Relaxed surfaces of Tm3Cu4Sn4 (C2/m)

Miller indices refer to the conventional cell with roughly a = 16.0 Å, b = 4.4 Å, c = 6.9 Å, beta = 114.7°. A slab's termination, or an adsorbate's site, needn't be the most stable one. Unless it was free, the lattice is the bulk crystal's, which may come from another functional.

A (20-1) slab (8 Cu, 8 Sn and 6 Tm atoms), relaxed in RPBE:
22
Lattice="4.4594 0 0 2.2297 8.2563 0 0 0 26.5073" pbc="T T F"
Sn 2.231 4.267 7.933
Tm 4.461 6.405 8.057
Sn 4.461 0.283 8.669
Cu 2.231 1.785 8.774
Tm 4.461 3.305 9.976
Cu 2.231 6.111 10.038
Cu 4.461 8.14 10.341
Sn 4.461 5.928 11.699
Sn 2.231 2.046 11.856
Cu 2.231 4.618 12.18
Tm 2.231 8.063 12.514
Tm 4.459 3.334 13.993
Cu 4.458 6.778 14.328
Sn 2.228 1.094 14.651
Sn 2.228 5.468 14.808
Cu 2.228 3.256 16.166
Cu 4.458 5.285 16.469
Tm 2.228 8.092 16.531
Cu 2.228 1.354 17.733
Sn 4.458 2.857 17.838
Tm 2.228 4.991 18.451
Sn 4.458 7.129 18.574

A (20-1) slab with N added as an adsorbate (16 Cu, 1 N, 16 Sn and 12 Tm atoms), relaxed in RPBE with the first 30 atoms held:
45
Lattice="2.2297 8.2563 0 -8.9188 0 0 0 0 26.5073" pbc="T T F"
Sn -6.688 4.267 6.683
Sn -2.228 4.267 6.683
Tm -4.458 6.405 6.807
Tm 0.001 6.405 6.807
Sn -4.458 0.283 7.419
Sn 0.002 0.283 7.419
Cu -6.687 1.785 7.524
Cu -2.228 1.785 7.524
Tm -4.458 3.305 8.726
Tm 0.001 3.305 8.726
Cu -6.688 6.111 8.788
Cu -2.228 6.111 8.788
Cu -4.458 8.14 9.091
Cu 0.002 8.14 9.091
Sn -4.458 5.928 10.449
Sn 0.002 5.928 10.449
Sn -6.688 2.046 10.606
Sn -2.228 2.046 10.606
Cu -6.688 4.618 10.93
Cu -2.228 4.618 10.93
Tm -6.688 8.063 11.264
Tm -2.229 8.063 11.264
Tm -4.46 3.334 12.743
Tm -0.001 3.334 12.743
Cu -4.461 6.778 13.078
Cu -0.002 6.778 13.078
Sn -6.69 1.094 13.401
Sn -2.231 1.094 13.401
Sn -6.691 5.468 13.558
Sn -2.231 5.468 13.558
Cu -2.226 3.248 14.916
Cu -6.693 3.268 14.903
Tm -2.224 8.094 15.225
Cu -4.407 5.32 15.261
Cu -0.051 5.305 15.266
Tm -6.695 8.054 15.342
Cu -6.665 1.363 16.439
Cu -2.255 1.355 16.477
Sn -0.015 2.842 16.563
Sn -4.448 2.851 16.555
Tm -2.231 4.958 17.2
N -6.687 6.948 17.186
Tm -6.69 4.877 17.31
Sn -4.412 7.22 17.515
Sn -0.047 7.203 17.532

A (20-1) slab with N added as an adsorbate (16 Cu, 1 N, 16 Sn and 12 Tm atoms), relaxed in RPBE with the first 30 atoms held:
45
Lattice="2.2297 8.2563 0 -8.9188 0 0 0 0 26.5073" pbc="T T F"
Sn -6.688 4.267 6.683
Sn -2.228 4.267 6.683
Tm -4.458 6.405 6.807
Tm 0.001 6.405 6.807
Sn -4.458 0.283 7.419
Sn 0.002 0.283 7.419
Cu -6.687 1.785 7.524
Cu -2.228 1.785 7.524
Tm -4.458 3.305 8.726
Tm 0.001 3.305 8.726
Cu -6.688 6.111 8.788
Cu -2.228 6.111 8.788
Cu -4.458 8.14 9.091
Cu 0.002 8.14 9.091
Sn -4.458 5.928 10.449
Sn 0.002 5.928 10.449
Sn -6.688 2.046 10.606
Sn -2.228 2.046 10.606
Cu -6.688 4.618 10.93
Cu -2.228 4.618 10.93
Tm -6.688 8.063 11.264
Tm -2.229 8.063 11.264
Tm -4.46 3.334 12.743
Tm -0.001 3.334 12.743
Cu -4.461 6.778 13.078
Cu -0.002 6.778 13.078
Sn -6.69 1.094 13.401
Sn -2.231 1.094 13.401
Sn -6.691 5.468 13.558
Sn -2.231 5.468 13.558
Cu -6.622 3.284 14.992
Cu -2.283 3.346 14.971
Cu 0 5.383 15.216
Cu -4.475 5.273 15.277
Tm -6.657 7.946 15.296
Tm -2.258 8.007 15.283
Cu -2.293 1.358 16.329
Sn 0.016 2.661 16.337
Cu -6.632 1.246 16.478
Sn -4.471 2.896 16.629
Sn -4.457 7.003 17.433
Sn -0.006 7.287 17.373
Tm -1.888 4.847 17.507
Tm -7.023 4.867 17.507
N 0.005 4.016 18.009
